Relaxed crystal structures

Lu2IBr5 (Fdd2), relaxed in r2SCAN:
{"group": "Fdd2", "cell": {"a": 11.507, "b": 24.805, "c": 8.115}, "sites": [["Lu", "16b", -0.0012, 0.0842, 0], ["I", "8a", 0, 0, 0.2606], ["Br", "8a", 0, 0, 0.7788], ["Br", "16b", 0.2372, 0.092, -0.0028], ["Br", "16b", 0.7601, 0.0893, -0.0042]]}

Lu2IBr5 (P4322), relaxed in r2SCAN:
{"group": "P4_322", "cell": {"a": 11.598, "c": 11.481}, "sites": [["Lu", "8d", 0.1243, 0.3785, 0.624], ["I", "4c", 0.1225, 0.1225, 0.625], ["Br", "4c", 0.3616, 0.3616, 0.625], ["Br", "8d", 0.8863, 0.382, 0.6152], ["Br", "8d", 0.1265, 0.6148, 0.6359]]}

Lu2IBr5 (F222), relaxed in r2SCAN:
{"group": "F222", "cell": {"a": 16.07, "b": 16.659, "c": 11.447}, "sites": [["Lu", "8f", 0, 0.1285, 0], ["Lu", "8j", 0.3757, 0.25, 0.25], ["I", "8e", 0.1292, 0, 0], ["Br", "8i", 0.25, 0.138, 0.25], ["Br", "16k", 0.88, 0.2462, 0.9902], ["Br", "16k", 0.9964, 0.1331, 0.7597]]}

Lu2I5Cl (F222), relaxed in r2SCAN:
{"group": "F222", "cell": {"a": 17.421, "b": 16.673, "c": 11.933}, "sites": [["Lu", "8f", 0, 0.1177, 0], ["Lu", "8j", 0.3732, 0.25, 0.25], ["Cl", "8e", 0.0978, 0, 0], ["I", "8i", 0.25, 0.1256, 0.25], ["I", "16k", 0.8768, 0.2426, 0.9998], ["I", "16k", 0.9946, 0.1238, 0.7504]]}

Lu2Br5Cl (Pnc2), relaxed in r2SCAN:
{"group": "Pnc2", "cell": {"a": 6.464, "b": 11.613, "c": 6.956}, "sites": [["Lu", "4c", 0.7611, 0.1602, 0], ["Cl", "2a", 0, 0, 0.8631], ["Br", "2b", 0.5, 0, 0.161], ["Br", "4c", -0.001, 0.1734, 0.3256], ["Br", "4c", 0.5265, 0.17, 0.6734]]}

Lu2IBr5 (R3m), relaxed in r2SCAN:
{"group": "R3m", "cell": {"a": 20.337, "c": 10.004}, "sites": [["Lu", "18c", 0.4, 0.0034, 0], ["I", "9b", 0.5425, 0.4575, 0.1593], ["Br", "9b", 0.4696, 0.5304, 0.8582], ["Br", "18c", 0.4545, 0.1263, 0.8317], ["Br", "18c", 0.2761, 0.9389, 0.8326]]}

Lu2I5Cl (C2), relaxed in r2SCAN:
{"group": "I2", "cell": {"a": 12.227, "b": 11.787, "c": 12.009, "beta": 91.06}, "sites": [["Lu", "4c", 0.1314, 0.371, 0.6244], ["Lu", "4c", 0.3755, 0.133, 0.6252], ["Cl", "4c", 0.1638, 0.1533, 0.6269], ["I", "4c", 0.3751, 0.3859, 0.6245], ["I", "4c", 0.8875, 0.3593, 0.6236], ["I", "4c", 0.1207, 0.6243, 0.6267], ["I", "4c", 0.367, 0.8799, 0.6272], ["I", "4c", 0.6203, 0.1287, 0.6228]]}

Lu2IBr5 (C2), relaxed in r2SCAN:
{"group": "I2", "cell": {"a": 11.601, "b": 11.519, "c": 11.483, "beta": 88.6}, "sites": [["Lu", "4c", 0.1203, 0.3785, 0.6248], ["Lu", "4c", 0.3756, 0.1254, 0.6257], ["I", "4c", 0.1193, 0.12, 0.6303], ["Br", "4c", 0.3575, 0.3635, 0.6224], ["Br", "4c", 0.8832, 0.3815, 0.6147], ["Br", "4c", 0.1241, 0.6172, 0.6347], ["Br", "4c", 0.3827, 0.8868, 0.6356], ["Br", "4c", 0.6125, 0.1283, 0.6141]]}
